Relaxed surfaces of RuO2 (Pa-3)

Miller indices refer to the conventional cell with roughly a = 4.8 Å. A slab's termination, or an adsorbate's site, needn't be the most stable one. Unless it was free, the lattice is the bulk crystal's, which may come from another functional.

A (111) slab with H2O added as an adsorbate (H2O33Ru16, net moment 1 μB), relaxed in r2SCAN with the first 24 atoms held:
51
Lattice="6.8505 0 0 -3.4194 5.9419 0 0 0 24.7893" pbc="T T F"
O 4.196 3.538 6.038
O 4.381 0.553 6.052
O 1.692 1.889 6.06
O 0.005 0.005 6.791
Ru 3.427 1.991 6.862
O -0.013 3.985 6.938
Ru 0.063 1.972 6.995
Ru -1.765 4.916 7.006
Ru 1.695 5.034 6.999
O 5.159 2.162 7.938
O 2.398 3.433 7.941
O 2.696 0.398 7.953
O 0.686 1.61 8.764
O -2.4 4.549 8.772
O 1.704 5.766 8.773
O -0.005 3.978 9.589
Ru -0.01 0.016 9.745
Ru 3.388 0.025 9.74
Ru 1.717 3.01 9.741
Ru 5.138 2.966 9.743
O 3.412 2.005 9.882
O 1.687 0.221 10.726
O 5.808 1.402 10.729
O 2.739 4.383 10.733
O 1.018 2.598 11.561
O -1.708 3.78 11.564
O 0.666 5.559 11.559
O 3.413 2.001 12.409
Ru 5.115 1 12.545
Ru -0.018 3.975 12.546
Ru 3.437 3.981 12.544
Ru 1.687 1.04 12.55
O 6.833 0.028 12.697
O -0.705 2.384 13.541
O 1.705 4.175 13.516
O -1.039 5.399 13.516
O 4.429 0.572 14.342
O 4.137 3.608 14.323
O 1.676 1.844 14.374
O 0.001 0.007 15.325
Ru 1.731 4.932 15.28
Ru -1.668 5.014 15.271
Ru -0.062 2.037 15.354
Ru 3.422 2.026 15.406
O -0.004 4.009 15.512
O 5.109 2.14 16.203
O 2.662 0.45 16.291
O 2.495 3.487 16.281
H 1.446 1.148 17.185
O 0.731 1.828 17.326
H 1.263 2.648 17.39

A (111) slab with NH3 added as an adsorbate (H3NO32Ru16, net moment 1.1 μB), relaxed in r2SCAN with the first 24 atoms held:
52
Lattice="6.8505 0 0 -3.4194 5.9419 0 0 0 24.7893" pbc="T T F"
O 4.196 3.538 6.038
O 4.381 0.553 6.052
O 1.692 1.889 6.06
O 0.005 0.005 6.791
Ru 3.427 1.991 6.862
O -0.013 3.985 6.938
Ru 0.063 1.972 6.995
Ru -1.765 4.916 7.006
Ru 1.695 5.034 6.999
O 5.159 2.162 7.938
O 2.398 3.433 7.941
O 2.696 0.398 7.953
O 0.686 1.61 8.764
O -2.4 4.549 8.772
O 1.704 5.766 8.773
O -0.005 3.978 9.589
Ru -0.01 0.016 9.745
Ru 3.388 0.025 9.74
Ru 1.717 3.01 9.741
Ru 5.138 2.966 9.743
O 3.412 2.005 9.882
O 1.687 0.221 10.726
O 5.808 1.402 10.729
O 2.739 4.383 10.733
O 1.02 2.602 11.559
O -1.707 3.783 11.568
O 0.674 5.563 11.556
O 3.412 1.996 12.41
Ru 1.688 1.037 12.543
Ru 0.006 3.988 12.542
Ru 3.425 3.98 12.546
Ru 5.11 0.993 12.557
O 6.83 0.029 12.701
O -0.713 2.401 13.521
O 1.713 4.189 13.518
O -1.035 5.401 13.513
O 1.665 1.855 14.342
O 4.123 3.605 14.331
O 4.432 0.582 14.385
O -0.008 0.035 15.339
Ru -0.081 2.053 15.282
Ru -1.7 5.041 15.271
Ru 3.39 2.028 15.41
Ru 1.702 4.931 15.368
O -0.036 4.018 15.509
O 2.554 0.503 16.274
O 5.139 2.177 16.271
O 2.451 3.41 16.273
H 5.134 0.674 17.397
N 1.503 5.616 17.37
H 0.533 5.497 17.644
H 2.118 5.08 17.969
